Relaxed surfaces of Cu3PSe4 (Pmn21)

Miller indices refer to the conventional cell with roughly a = 7.7 Å, b = 6.7 Å, c = 6.4 Å. A slab's termination, or an adsorbate's site, needn't be the most stable one. Unless it was free, the lattice is the bulk crystal's, which may come from another functional.

A (010) slab with N added as an adsorbate (12 Cu, 1 N, 4 P and 16 Se atoms), relaxed in RPBE with the first 22 atoms held:
33
Lattice="6.5154 0 0 0 7.8739 0 0 0 25.5525" pbc="T T F"
Se 5.79 2.075 5.769
Se 5.79 5.799 5.769
Cu 3.597 1.932 6.594
Se 2.313 3.937 6.641
Cu 3.597 5.941 6.594
P 6.497 3.937 6.925
Cu 6.301 0 7.01
Se 2.353 0 7.227
Cu 3.273 3.937 8.908
Se 5.724 3.937 9.118
P 3.249 0 9.346
Se 5.576 0 9.369
Cu 0.067 1.994 10.335
Cu 0.067 5.88 10.335
Se 2.509 1.94 10.382
Se 2.509 5.934 10.382
Cu 3.325 1.943 12.717
Se 5.767 1.997 12.67
Cu 3.325 5.931 12.717
Se 5.767 5.877 12.67
Se 2.318 3.937 13.683
P 6.506 3.937 13.706
Se 2.354 7.873 13.936
Cu 6.358 7.872 14.057
N 5.022 7.873 15.577
Se 5.833 3.938 15.894
P 3.447 7.87 15.96
Cu 2.661 3.938 16.184
Cu 0.722 2.121 16.653
Cu 0.725 5.751 16.656
Se 6.155 0 17.111
Se 2.942 1.835 17.373
Se 2.943 6.035 17.379

A (010) slab with N added as an adsorbate (12 Cu, 1 N, 4 P and 16 Se atoms, net moment 0.9 μB), relaxed in RPBE with the first 22 atoms held:
33
Lattice="6.5154 0 0 0 7.8739 0 0 0 25.5525" pbc="T T F"
Se 5.79 2.075 5.769
Se 5.79 5.799 5.769
Cu 3.597 1.932 6.594
Se 2.313 3.937 6.641
Cu 3.597 5.941 6.594
P 6.497 3.937 6.925
Cu 6.301 0 7.01
Se 2.353 0 7.227
Cu 3.273 3.937 8.908
Se 5.724 3.937 9.118
P 3.249 0 9.346
Se 5.576 0 9.369
Cu 0.067 1.994 10.335
Cu 0.067 5.88 10.335
Se 2.509 1.94 10.382
Se 2.509 5.934 10.382
Cu 3.325 1.943 12.717
Se 5.767 1.997 12.67
Cu 3.325 5.931 12.717
Se 5.767 5.877 12.67
Se 2.318 3.937 13.683
P 6.506 3.937 13.706
Se 2.582 0.021 14.019
Cu 0.14 7.862 14.003
Se 5.536 4.008 15.787
Cu 2.782 4.262 16.031
P 3.486 0.082 16.278
Se 5.808 7.76 16.268
Cu 0.534 5.716 16.534
Cu 0.116 2.046 16.611
N 3.455 1.383 17.21
Se 2.658 6.137 17.469
Se 2.126 2.566 17.675

A (010) slab (12 Cu, 4 P and 16 Se atoms), relaxed in RPBE with the first 22 atoms held:
32
Lattice="6.5154 0 0 0 7.8739 0 0 0 25.5525" pbc="T T F"
Se 5.79 2.075 5.769
Se 5.79 5.799 5.769
Cu 3.597 1.932 6.594
Se 2.313 3.937 6.641
Cu 3.597 5.941 6.594
P 6.497 3.937 6.925
Cu 6.301 0 7.01
Se 2.353 0 7.227
Cu 3.273 3.937 8.908
Se 5.724 3.937 9.118
P 3.249 0 9.346
Se 5.576 0 9.369
Cu 0.067 1.994 10.335
Cu 0.067 5.88 10.335
Se 2.509 1.94 10.382
Se 2.509 5.934 10.382
Cu 3.325 1.943 12.717
Se 5.767 1.997 12.67
Cu 3.325 5.931 12.717
Se 5.767 5.877 12.67
Se 2.318 3.937 13.683
P 6.506 3.937 13.706
Se 2.467 0 13.935
Cu 0.017 0.001 14.142
Se 5.618 3.937 15.826
Cu 3.045 3.937 16.047
P 3.241 -0.001 16.126
Se 5.57 0 16.409
Cu 0.346 2 16.454
Cu 0.346 5.873 16.455
Se 2.537 1.859 17.286
Se 2.536 6.014 17.286

A (110) slab (18 Cu, 6 P and 24 Se atoms), relaxed in r2SCAN+rVV10:
48
Lattice="6.3524 0 0 0 10.1133 0 0 0 28.2029" pbc="T T F"
Se 2.435 9.576 7.024
Se 5.588 7.022 7.531
Cu 0.287 9.106 7.835
Cu 3.426 7.726 8.056
Se 2.468 2.863 8.252
Se 5.456 0.918 8.391
P 3.17 0.789 8.662
Cu 0.321 2.77 9.096
Se 2.232 6.329 9.465
P 6.32 6.486 9.563
Cu 3.075 4.197 10.106
Se 5.465 4.446 10.099
Cu 0.08 0.08 10.417
Se 2.445 0.052 10.702
Cu 3.199 7.875 11.008
Se 5.588 8.007 11.076
Cu 6.322 3.644 12.195
Se 2.356 3.663 12.274
Se 5.629 1.355 12.372
Cu 3.274 1.466 12.43
Cu 0.054 7.285 13.181
Se 2.433 7.23 13.261
P 3.186 5.149 13.766
Se 5.45 5.201 13.787
Se 2.273 0.622 14.416
P 0.01 0.674 14.437
Se 5.609 8.707 14.942
Cu 3.23 8.652 15.022
Cu 0.098 4.357 15.773
Se 2.452 4.468 15.831
Se 5.532 2.16 15.929
Cu 3.146 2.179 16.008
Se 2.412 7.929 17.127
Cu 0.023 8.061 17.195
Se 5.621 5.771 17.501
Cu 3.256 5.743 17.786
Se 2.289 1.377 18.104
Cu 6.251 1.627 18.096
P 3.144 9.45 18.639
Se 5.409 9.608 18.738
Cu 3.497 3.053 19.106
P 6.346 5.034 19.541
Se 2.28 4.905 19.812
Se 5.644 2.96 19.95
Cu 0.249 8.211 20.147
Cu 3.463 6.83 20.368
Se 2.412 8.914 20.672
Se 5.611 6.361 21.179

A (120) slab (24 Cu, 8 P and 32 Se atoms), relaxed in r2SCAN+rVV10:
64
Lattice="6.3524 0 0 0 16.6457 0 0 0 27.327" pbc="T T F"
Se 5.598 4.099 7.089
Se 2.427 6.726 7.362
Cu 3.462 4.681 7.82
Cu 0.291 5.99 8.022
Se 2.246 2.822 8.491
Se 5.623 0.773 8.579
P 6.325 2.885 8.818
Se 5.458 7.668 9.132
P 3.163 7.473 9.326
Cu 3.491 1.116 9.412
Se 2.46 9.575 9.566
Se 5.622 13.856 10.078
Cu 0.286 9.292 10.297
Cu 3.206 3.762 10.515
Cu 6.202 16.142 10.524
Se 5.599 3.904 10.731
Se 2.284 16.246 10.714
Cu 0.075 6.192 10.767
Cu 3.494 14.268 10.875
Se 2.451 6.075 10.996
Cu 3.099 10.342 11.712
Se 5.477 10.597 11.793
Se 2.212 12.553 11.758
P 6.316 12.732 11.881
Se 5.437 0.507 12.55
P 3.163 0.498 12.588
Se 2.44 2.644 12.634
Cu 0.06 2.667 12.586
Se 5.622 6.926 12.979
Cu 3.257 6.947 13.063
Se 2.343 9.109 13.549
Cu 6.303 9.195 13.612
Cu 3.127 13.596 13.715
Se 5.519 13.681 13.778
Cu 0.08 15.843 14.264
Se 2.445 15.864 14.348
Cu 3.236 3.478 14.741
Se 5.616 3.5 14.693
P 6.34 5.646 14.739
Se 2.26 5.637 14.777
P 3.14 10.059 15.446
Se 2.3 12.193 15.534
Se 5.388 10.237 15.569
Cu 6.276 12.449 15.615
Se 5.627 0.069 16.331
Cu 0.318 8.522 16.452
Se 2.423 2.241 16.596
Se 5.46 6.544 16.613
Cu 3.251 16.599 16.56
Cu 0.03 2.382 16.812
Cu 3.026 6.648 16.803
Cu 3.462 13.498 17.03
Se 2.446 8.934 17.249
Se 5.637 13.215 17.761
Cu 0.315 5.029 17.915
P 6.339 15.317 18.001
Se 2.282 15.123 18.195
P 3.149 3.26 18.509
Se 2.447 5.372 18.748
Se 5.422 3.323 18.836
Cu 3.467 0.154 19.305
Cu 0.286 1.464 19.507
Se 5.603 16.064 19.965
Se 2.422 2.045 20.238

A (212) slab (30 Cu, 10 P and 40 Se atoms), relaxed in r2SCAN+rVV10 with the first 36 atoms held:
80
Lattice="9.9308 0 0 -4.0634 14.1383 0 0 0 27.7666" pbc="T T F"
Cu 0.894 13.181 11.532
P 7.885 6.001 11.581
Cu -0.641 9.522 11.618
Cu 6.4 2.466 11.652
Se 1.468 8.789 12.413
Se -0.139 5.188 12.533
Se 8.393 1.545 12.57
Se 2.873 12.28 12.594
P 2.919 1.924 13.082
Cu 4.324 5.492 13.101
Cu 5.86 8.876 13.116
Cu -2.629 12.573 13.136
Se 6.434 6.565 13.231
Se -0.636 13.869 13.238
Se 4.826 3.159 13.28
Se -2.093 10.25 13.341
Cu 0.894 6.955 13.823
Cu -0.641 3.296 13.909
Cu 2.336 10.378 13.944
P 3.821 13.913 13.873
Se 1.468 2.563 14.704
Se 5.728 13.101 14.824
Se 2.873 6.054 14.885
Se 4.33 9.458 14.861
Cu 5.86 2.65 15.408
Cu 7.302 6.347 15.427
P -1.144 9.836 15.373
Cu 0.261 13.404 15.393
Se 6.434 0.339 15.522
Se -0.636 7.643 15.529
Se 7.838 4.024 15.632
Se 0.763 11.071 15.571
Cu 0.894 0.729 16.114
Cu 2.336 4.152 16.235
P 3.821 7.687 16.164
Cu 5.226 11.209 16.2
Se -1.385 13.723 7.813
Se -2.81 10.511 7.964
P 6.824 0.272 8.339
Se 1.004 4.625 8.284
Cu 0.813 0.726 8.372
Se 3.515 12.288 8.498
Se 8.736 1.693 8.704
Se 2.048 8.437 8.786
Cu 0.314 6.656 9.113
Cu 1.819 10.804 9.078
Cu -0.964 4.078 9.247
P -2.005 12.062 9.213
Cu 3.212 1.05 9.578
Cu 6.601 9.039 9.697
Se 5.513 0.89 10.135
Se -1.487 7.734 10.219
Se 6.94 4.437 10.329
Se -0.106 11.404 10.32
Cu 1.302 4.736 10.633
Cu -0.052 0.944 10.747
Cu 4.256 11.77 10.692
P 2.915 8.057 10.789
Se 3.431 5.914 10.929
Se -3.503 12.757 10.916
Se 1.961 2.365 11.055
Se 4.758 9.421 11.053
Se -2.368 10.736 17.017
Se 4.259 3.1 17.092
Se 5.663 6.761 17.126
Cu 6.168 8.981 17.14
Se -1.26 13.905 17.142
Cu 0.743 6.949 17.247
Cu 2.354 10.587 17.252
P -1.023 3.614 17.641
Cu 7.323 0.205 17.761
Se 9.389 1.455 17.904
Se 2.543 8.308 17.894
Se 0.87 4.764 17.966
Se 3.914 12.051 17.983
Cu 5.696 4.528 18.137
P 3.548 1.383 18.516
Se 5.466 0.416 19.293
Cu 6.562 2.379 19.262
Se 7.66 4.38 19.367

A (111) slab (18 Cu, 6 P and 24 Se atoms), relaxed in r2SCAN+rVV10 with the first 20 atoms held:
48
Lattice="9.1851 0 0 4.3933 8.9061 0 0 0 27.3171" pbc="T T F"
Cu 9.772 6.847 11.546
Se 4.314 2.248 11.634
Se 5.862 8.813 11.922
Cu 5.885 6.449 12.096
Cu 2.927 4.084 12.382
Se 11.218 8.356 12.683
Se 8.073 5.93 12.916
P 8.342 3.671 13.07
Cu 5.378 1.163 13.483
Se 4.314 5.606 13.653
Se 10.417 3.214 13.829
Cu 1.492 0.863 14.092
P 12.193 7.308 14.427
Se 6.745 2.841 14.45
Se 3.679 0.382 14.935
Cu 8.438 6.902 15.102
Cu 5.378 4.483 15.478
Se 13.499 8.79 15.567
Se 10.653 6.45 15.855
Cu 10.677 4.085 16.029
Se 3.529 5.028 7.144
Se 6.931 2.168 7.803
Cu 5.398 3.855 7.788
Cu 9.07 1.527 8.609
Se 2.225 1.756 8.638
Se 12.5 8.184 8.909
Cu 5.971 0.431 8.978
P 3.688 5.931 9.111
Se 8.673 7.973 9.73
Cu 10.159 3.301 9.905
Se 5.713 5.427 9.922
Cu 5.928 2.898 9.992
P 3.019 0.731 10.476
Se 11.172 5.255 10.529
Se 8.14 2.742 10.993
Cu 8.425 0.291 11.062
Cu 7.668 1.698 16.346
Se 6.874 5.895 16.581
Se 3.693 3.624 16.847
P 3.952 1.44 16.972
Cu 5.925 7.929 17.084
Se 9.105 3.168 17.536
Cu 10.006 7.596 17.792
Se 5.954 1.009 17.853
Se 2.277 0.853 18.38
P 7.668 4.656 18.412
Cu 7.736 7.836 18.907
Se 9.119 6.122 19.409

A (113) slab (36 Cu, 12 P and 48 Se atoms), relaxed in r2SCAN+rVV10 with the first 36 atoms held:
96
Lattice="10.1133 0 0 2.9424 16.3099 0 0 0 25.6198" pbc="T T F"
Se 8.01 4.022 10.632
Cu 7.179 6.239 10.749
Se 11.649 11.785 10.971
Cu 2.996 13.68 11.051
P 3.601 5.062 11.179
Se 4.287 2.89 11.284
Se 7.927 10.529 11.329
Cu 9.375 12.414 11.507
Cu 10.103 3.899 11.738
Se 0.634 1.608 11.776
Se 4.34 9.541 11.92
Cu 5.833 11.409 12.011
Cu 6.561 2.836 12.108
Se 7.245 0.522 12.285
Se 10.95 8.419 12.344
P 2.222 10.197 12.456
Se 6.6 15.72 12.583
Cu 2.828 1.627 12.699
Se 7.297 7.173 12.921
Cu 8.757 9.068 13.001
P 9.362 0.45 13.129
Se 2.878 14.588 13.234
Se 3.575 5.918 13.279
Cu 5.023 7.802 13.457
Se 9.338 13.306 13.726
Cu 8.694 15.597 13.689
Se 10.101 4.929 13.87
Cu 1.481 6.797 13.962
Cu 5.152 14.534 14.059
Se 5.835 12.22 14.235
Se 6.598 3.807 14.295
P 7.984 5.585 14.406
Se 2.248 11.108 14.533
Cu 11.531 13.325 14.649
Se 2.945 2.562 14.871
Cu 4.405 4.456 14.951
Se 7.236 4.374 6.923
Se 3.491 3.413 7.171
Se 2.921 12.047 7.237
Se 9.15 10.653 7.708
P 11.554 13.595 7.813
Se 10.02 2.292 7.879
Cu 5.148 4.756 8.069
Cu 7.267 6.209 8.267
Se 2.18 8.709 8.345
Se 5.814 9.544 8.297
Se 6.53 1.307 8.46
P 7.968 2.986 8.546
Cu 9.639 12.728 8.546
Cu 1.689 3.639 8.569
Cu 11.446 10.889 8.616
Cu 4.81 11.637 8.572
Se 3.015 0.051 8.919
Cu 4.284 2.172 8.978
P 7.863 9.644 9.226
Se 8.739 7.571 9.39
Se 12.314 15.086 9.356
Cu 0.781 0.755 9.485
Cu 4.04 8.685 9.715
Se 4.937 6.332 9.82
Cu 10.314 16.107 10.043
Cu 11.277 7.611 10.101
Se 8.778 14.258 10.067
Se 1.482 5.178 10.33
Se 5.197 13.051 10.425
P 6.579 14.87 10.445
P 7.96 12.14 15.106
Se 9.314 1.436 15.186
Se 8.764 9.99 15.177
Cu 0.753 3.308 15.648
Se 4.919 8.724 15.649
Cu 4.33 11.051 15.699
Se 5.754 0.422 15.82
Cu 7.19 8.502 15.976
Cu 7.19 2.335 16.097
Cu 11.033 9.907 16.148
Se 1.561 7.549 16.228
Se 5.233 15.51 16.28
Cu 2.974 15.932 16.377
P 3.631 1.068 16.458
Se 8.17 6.421 16.505
Cu 9.346 14.692 16.741
Se 11.637 14.216 16.851
Cu 10.555 5.602 16.984
Se 4.325 5.466 17.133
Se 7.99 12.837 17.222
P 3.655 7.675 17.253
Cu 5.724 13.498 17.32
Cu 2.457 4.058 17.433
Cu 6.566 4.859 17.399
Se 4.215 11.88 17.896
Se 10.282 3.524 17.968
Se 7.734 3.089 18.213
Se 10.953 10.911 18.26
Se 3.557 2.072 18.351
P 12.258 12.643 18.533

A (011) slab (18 Cu, 6 P and 24 Se atoms), relaxed in r2SCAN+rVV10 with the first 18 atoms held:
48
Lattice="7.6333 0 0 0 9.1851 0 0 0 27.9046" pbc="T T F"
Cu 1.937 3.3 11.658
Cu 5.696 3.3 11.658
Se 1.959 1.112 12.629
Se 5.674 1.112 12.629
Cu 3.817 6.258 13.122
P 0 6.177 13.214
Se 1.857 4.871 13.427
Se 5.776 4.871 13.427
P 3.817 0.843 13.924
Cu 0 0.747 14.001
Se 3.817 7.953 14.81
Se 0 7.717 14.879
Se 3.817 2.44 15.535
Cu 1.88 3.807 15.57
Cu 5.754 3.807 15.57
Se 0 2.361 15.767
Cu 1.937 7.693 16.246
Cu 5.696 7.693 16.246
Se 2.042 5.579 7.961
Se 5.658 5.806 8
P 7.573 2.006 8.459
Cu 1.269 7.62 8.622
Se 5.97 0.401 8.686
Se 1.835 0.652 8.716
Cu 3.997 1.582 9.011
P 3.911 5.604 9.246
Cu 0.006 5.534 9.397
Se 3.825 3.551 10.285
Se 7.625 3.33 10.355
Se 3.807 7.201 10.935
Cu 1.907 8.659 10.87
Cu 5.686 8.668 10.871
Se 7.611 7.213 11.164
Se 1.985 5.501 17.156
Se 5.666 5.515 17.161
P 0.037 1.422 17.836
Cu 3.833 1.643 17.844
Se 1.868 0.064 18.043
Se 5.758 0.149 18.004
Cu 0.075 5.385 18.524
P 3.829 5.301 18.552
Se 0.351 2.852 19.438
Cu 1.212 7.485 19.519
Se 3.913 3.339 19.563
Cu 6.175 7.663 19.562
Cu 6.087 4.179 19.865
Se 3.72 6.996 19.95
Se 7.38 6.183 20.801

A (101) slab (18 Cu, 6 P and 24 Se atoms), relaxed in r2SCAN+rVV10 with the first 18 atoms held:
48
Lattice="6.6342 0 0 0 9.9308 0 0 0 28.7883" pbc="T T F"
Cu 1.023 4.958 11.953
Cu 5.611 9.923 11.953
Se 4.399 1.971 12.638
Se 2.236 6.936 12.638
Cu 2.147 1.434 13.248
Cu 4.487 6.4 13.248
Se 0.967 3.428 13.791
Se 5.667 8.393 13.791
P 5.489 2.919 14.402
P 1.145 7.885 14.402
Se 4.399 4.826 15.014
Se 2.236 9.791 15.014
Cu 2.147 4.324 15.653
Cu 4.487 9.289 15.653
Se 5.449 1.468 16.146
Se 1.185 6.434 16.146
Cu 1.023 0.894 16.836
Cu 5.611 5.86 16.836
Se 2.468 1.222 7.849
Se 4.254 6.126 7.754
Se 0.719 7.441 8.623
Se 5.893 2.59 8.676
Cu 0.687 9.771 8.742
Cu 4.632 0.709 8.942
Cu 2.311 5.839 9.037
P 1.286 2.058 9.512
P 5.306 6.888 9.458
Se 2.379 3.899 10.321
Se 4.306 8.782 10.277
Cu 4.697 3.274 10.622
Cu 1.961 8.238 10.58
Se 1.198 0.536 11.267
Se 5.436 5.47 11.252
Se 4.372 7.808 17.484
Se 2.273 2.901 17.551
Cu 2.147 7.273 18.139
Cu 4.513 2.267 18.213
Se 5.725 4.271 18.626
Se 0.867 9.237 18.608
P 1.261 3.969 19.31
P 5.391 8.668 19.325
Se 4.204 0.627 19.894
Cu 4.476 5.636 19.973
Se 2.177 5.856 20.012
Cu 1.787 0.763 20.098
Cu 6.069 1.714 20.537
Se 5.465 7.447 21.091
Se 1.331 2.745 21.222

A (010) slab (12 Cu, 4 P and 16 Se atoms), relaxed in r2SCAN+rVV10:
32
Lattice="6.3524 0 0 0 7.6333 0 0 0 25.2455" pbc="T T F"
Se 5.649 1.994 7.002
Se 5.649 5.639 7.002
Cu 3.523 1.879 7.872
Se 2.252 3.817 7.861
Cu 3.523 5.755 7.872
P 6.336 3.817 8.135
Cu 6.175 0 8.253
Se 2.272 0 8.434
Cu 3.178 3.817 10.085
Se 5.568 3.817 10.279
P 3.156 0 10.504
Se 5.431 0 10.527
Cu 0.068 1.94 11.465
Se 2.438 1.903 11.52
Cu 0.068 5.694 11.465
Se 2.438 5.73 11.52
Se 5.615 1.913 13.726
Se 5.615 5.72 13.726
Cu 3.245 1.877 13.781
Cu 3.245 5.756 13.781
Se 2.255 3.817 14.718
P 6.332 3.817 14.741
Se 2.392 0 14.966
Cu 0.002 0 15.16
Se 5.449 3.817 16.812
Cu 2.998 3.817 16.993
P 3.16 0 17.11
Se 5.428 0 17.385
Cu 0.346 1.938 17.373
Cu 0.346 5.695 17.373
Se 2.473 1.822 18.243
Se 2.473 5.811 18.243

A (012) slab (24 Cu, 8 P and 32 Se atoms), relaxed in r2SCAN+rVV10 with the first 23 atoms held:
64
Lattice="7.6333 0 0 0 14.7106 0 0 0 25.5992" pbc="T T F"
Se 0 13.878 10.681
Cu 1.88 0.602 10.945
Cu 5.754 0.602 10.945
P 3.817 7.026 11.321
Cu 0 6.912 11.364
Se 0 4.533 11.508
Se 3.817 4.778 11.516
Se 1.857 11.009 12.105
Se 5.776 11.009 12.105
Cu 3.817 12.421 12.248
P 0 12.316 12.31
Cu 1.937 4.084 12.8
Cu 5.696 4.084 12.8
Se 1.959 1.703 13.039
Se 5.674 1.703 13.039
Se 3.817 8.042 13.35
Se 0 7.894 13.546
Cu 1.88 9.329 13.81
Cu 5.754 9.329 13.81
Cu 0 0.928 14.229
P 3.817 1.042 14.186
Se 0 13.26 14.373
Se 3.817 13.505 14.381
Se 3.824 5.016 7.182
Se 2.076 13.251 7.217
Se 5.695 13.463 7.357
Se 0.001 5.189 7.895
Se 0.027 10.278 8.32
Cu 1.317 0.297 8.441
Cu 2.257 6.025 8.493
Cu 5.394 6.062 8.46
Cu 0.05 12.628 8.515
P 3.937 12.848 8.464
Se 3.866 10.636 8.773
Se 5.802 2.259 9.169
Se 1.856 2.38 9.246
Cu 3.934 3.91 9.254
P 7.559 3.579 9.433
Cu 1.753 10.195 9.848
Cu 5.951 10.159 9.862
Se 1.954 7.689 10.146
Se 5.693 7.684 10.146
Se 3.823 14.004 10.49
Se 2.001 5.104 14.934
Se 5.756 5.11 14.951
P 0.088 6.33 15.188
Cu 3.906 6.639 15.329
Cu 1.953 12.924 15.752
Cu 5.68 12.912 15.753
Se 1.899 10.514 15.855
Se 5.47 10.492 15.877
Cu 1.814 3.144 16.111
Cu 5.841 3.138 16.105
Se 3.828 1.954 16.295
Se 0.014 1.773 16.467
Cu 7.496 9.467 16.479
Cu 5.737 7.769 17.104
Se 0.262 7.189 17.225
P 3.639 9.994 17.282
Se 3.53 7.732 17.42
Cu 3.845 14.573 17.456
Se 1.764 13.626 17.994
Se 5.919 13.611 17.991
P 0.02 0.369 18.325

A (103) slab (36 Cu, 12 P and 48 Se atoms), relaxed in r2SCAN+rVV10 with the first 36 atoms held:
96
Lattice="6.6342 0 0 0 23.7646 0 0 0 26.1234" pbc="T T F"
Cu 2.147 5.466 10.892
Cu 4.487 17.349 10.892
Se 4.399 9.438 11.151
Se 2.236 21.32 11.151
Cu 5.611 7.352 11.339
Cu 1.023 19.235 11.339
Se 0.967 11.24 11.603
Se 5.667 23.122 11.603
Cu 2.147 9.199 11.927
Cu 4.487 21.081 11.927
Se 2.236 1.135 12.144
Se 4.399 13.017 12.144
P 5.489 11.027 12.369
P 1.145 22.91 12.369
Se 5.449 3.065 12.514
Se 1.185 14.948 12.514
Cu 4.487 0.94 12.932
Cu 2.147 12.822 12.932
Se 2.236 4.911 13.191
Se 4.399 16.793 13.191
Cu 1.023 2.825 13.379
Cu 5.611 14.708 13.379
Se 5.667 6.713 13.644
Se 0.967 18.595 13.644
Cu 4.487 4.672 13.968
Cu 2.147 16.555 13.968
Se 2.236 8.491 14.184
Se 4.399 20.373 14.184
P 1.145 6.5 14.41
P 5.489 18.383 14.41
Se 5.449 10.421 14.555
Se 1.185 22.303 14.555
Cu 4.487 8.295 14.973
Cu 2.147 20.177 14.973
Se 4.399 0.384 15.232
Se 2.236 12.266 15.232
Se 2.307 6.988 7.016
Se 4.327 18.871 7.016
Se 5.787 8.649 7.467
Se 0.847 20.532 7.467
Se 1.182 0.364 7.997
Se 5.453 12.247 7.997
Se 2.259 10.415 8.127
Se 4.375 22.297 8.127
Cu 4.398 6.977 8.196
Cu 2.236 18.86 8.196
Cu 1.456 5.351 8.335
P 1.223 8.471 8.32
Cu 5.178 17.233 8.335
P 5.411 20.353 8.32
Cu 4.597 10.275 8.883
Cu 2.037 22.157 8.883
Se 4.436 2.095 9.036
Se 2.199 13.977 9.036
Cu 5.867 0.089 9.253
Cu 0.768 11.971 9.253
Se 1.033 3.631 9.714
Se 5.602 15.513 9.714
Cu 2.191 1.407 9.774
Cu 4.444 13.29 9.774
Se 4.422 5.658 10.141
Se 2.212 17.54 10.141
P 5.451 3.599 10.3
P 1.183 15.482 10.3
Se 1.191 7.608 10.481
Se 5.443 19.491 10.481
Cu 1.017 10.176 15.475
Cu 5.617 22.059 15.475
Se 0.958 1.975 15.616
Se 5.676 13.858 15.616
Se 4.44 3.95 16.22
Cu 4.401 11.873 16.159
Se 2.194 15.832 16.22
Cu 2.233 23.755 16.159
Cu 2.158 3.753 16.343
Cu 4.476 15.635 16.343
P 5.505 1.913 16.533
P 1.129 13.795 16.533
Se 1.24 5.864 16.636
Se 5.394 17.746 16.636
Cu 5.575 5.818 16.973
Cu 1.059 17.7 16.973
Se 4.482 7.814 17.316
Se 2.152 19.696 17.316
Cu 2.205 7.785 17.529
Cu 4.429 19.667 17.529
Se 0.905 9.619 17.808
Se 5.73 21.502 17.808
Se 4.56 11.326 18.442
Se 2.074 23.209 18.442
Cu 2.261 11.398 18.476
Cu 4.373 23.28 18.476
Se 5.51 1.549 18.649
Se 1.124 13.431 18.649
P 5.478 9.301 18.829
P 1.156 21.183 18.829

A (221) slab (30 Cu, 10 P and 40 Se atoms), relaxed in r2SCAN+rVV10 with the first 40 atoms held:
80
Lattice="10.1133 0 0 4.3519 13.656 0 0 0 28.388" pbc="T T F"
Se 10.049 1.214 11.386
Se 7.245 8.017 11.448
P 3.632 5.33 11.647
Se 5.749 4.488 11.74
Cu 10.785 12.114 11.729
Se 13.059 11.291 11.802
Cu 2.21 1.765 12.001
P 9.362 8.569 12.09
Se 3.658 7.451 12.451
Se 6.396 0.668 12.645
Se 2.247 4.006 12.838
Cu 10.167 4.929 12.835
Cu 7.243 11.771 12.8
Se 9.336 10.668 12.95
Cu 8.589 1.34 13.278
Cu 5.751 8.155 13.313
Se 10.049 7.123 13.715
Se 2.893 0.271 13.777
P 3.632 11.24 13.976
Se 8.707 3.545 14.131
Cu 6.433 4.368 14.058
Se 5.749 10.398 14.069
Cu 12.323 7.675 14.33
P 5.01 0.823 14.419
Se 13.771 13.361 14.78
Se 6.396 6.578 14.974
Cu 2.891 4.025 15.129
Se 12.36 9.916 15.168
Cu 10.167 10.839 15.164
Se 4.984 2.922 15.279
Cu 1.399 0.409 15.642
Cu 8.589 7.25 15.607
Se 10.049 13.033 16.044
Se 2.893 6.181 16.106
P 9.393 3.494 16.305
Se 1.397 2.652 16.398
Cu 6.433 10.278 16.387
Se 8.707 9.455 16.461
P 5.01 6.733 16.749
Cu 12.323 13.585 16.659
Se 6.97 13.118 7.328
Se 10.587 2.428 7.946
Cu 0.379 0.03 8.078
Se 13.416 11.759 8.33
Cu 12.184 13.607 8.848
Se 7.259 2.189 9.116
Cu 2.35 3.163 9.135
Se 10.075 12.388 9.338
P 7.779 13.053 9.326
Se 3.159 5.345 9.447
Cu 11.664 10.626 9.566
P 9.327 2.656 9.753
Cu 11.207 6.231 10.009
Se 3.668 1.548 10.141
Se 10.586 8.471 10.124
Cu 4.284 12.696 10.351
Se 9.419 4.826 10.509
Se 6.511 11.714 10.558
Cu 5.777 2.227 10.979
Cu 7.465 5.805 11.087
Cu 12.574 9.041 11.269
Cu 6.282 3.457 17.137
Se 9.397 5.617 17.209
Se 6.257 12.487 17.278
Cu 12.919 10 17.486
Se 8.169 2.172 17.591
Cu 11.36 6.715 17.574
Se 4.9 8.853 17.599
Cu 8.503 12.532 17.772
Se 5.534 5.285 18.373
Se 12.901 12.158 18.441
Cu 7.609 6.352 18.5
P 9.48 9.373 18.65
Se 11.539 8.583 18.855
P 4.803 12.934 19.071
Cu 6.234 9.461 19.406
Se 9.745 11.454 19.483
Se 8.101 8.126 19.908
Cu 7.544 11.585 19.963
Se 5.395 11.328 20.592

A (211) slab (24 Cu, 8 P and 32 Se atoms), relaxed in r2SCAN+rVV10 with the first 32 atoms held:
64
Lattice="9.1851 0 0 -0.3984 11.9362 0 0 0 27.1192" pbc="T T F"
Cu 2.927 3.654 11.247
Cu 5.378 0.533 11.323
P 7.401 9.551 11.305
Cu 0.587 6.538 11.367
Cu 1.492 0.049 11.8
P 8.342 3.037 11.76
Cu 5.885 5.981 11.756
Cu 3.646 8.946 11.809
Se 1.232 2.356 12.326
Se 8.073 5.221 12.359
Se 5.862 8.271 12.371
Se 3.281 11.254 12.437
Se 6.745 1.799 12.79
Se 4.314 4.672 12.948
Se 2.033 7.588 12.938
Se 8.707 10.575 12.87
Cu 7.719 0.126 14.181
P 3.008 6.024 14.24
Cu 5.378 3.01 14.301
Cu 0.587 8.942 14.257
Cu 1.492 2.454 14.69
Cu 8.438 5.419 14.743
Cu 5.885 8.458 14.734
P 3.551 11.446 14.694
Se 3.679 1.693 15.293
Se 1.468 4.743 15.305
Se 5.626 10.765 15.261
Se 8.073 7.727 15.372
Se 1.953 10.208 15.724
Se 4.314 7.048 15.804
Se 9.106 1.145 15.882
Se 6.824 4.061 15.873
Se 2.111 2.594 6.986
Se 4.068 11.926 7.02
P 3.127 1.165 8.241
P 3.642 6.478 8.628
Cu 4.709 10.411 8.633
Cu 1.059 3.639 8.759
Se 5.737 6.009 9.326
Cu 5.846 3.735 9.398
Se 3.444 8.639 9.449
Se 1.153 11.739 9.359
Se 8.118 2.943 9.5
Cu 8.63 0.667 9.566
Cu 1.309 9.451 9.601
Se 2.028 5.399 9.898
Se 4.282 2.147 10.004
Se 8.623 8.195 10.023
Se 6.458 11.141 9.976
Cu 2.418 8.117 16.681
Cu 0.147 11.134 16.874
P 7.804 2.482 17.225
Cu 5.254 5.29 17.271
Cu 4.377 2.434 17.421
Cu 6.442 11.211 17.383
Cu 1.497 4.966 17.681
P 8.263 7.918 17.668
Se 6.266 1.333 18.361
Se 1.104 7.233 18.364
Se 3.592 4.254 18.529
Se 8.107 10.028 18.455
Cu 7.451 4.918 18.555
Se -0.03 3.408 18.718
Se 6.51 6.973 18.687
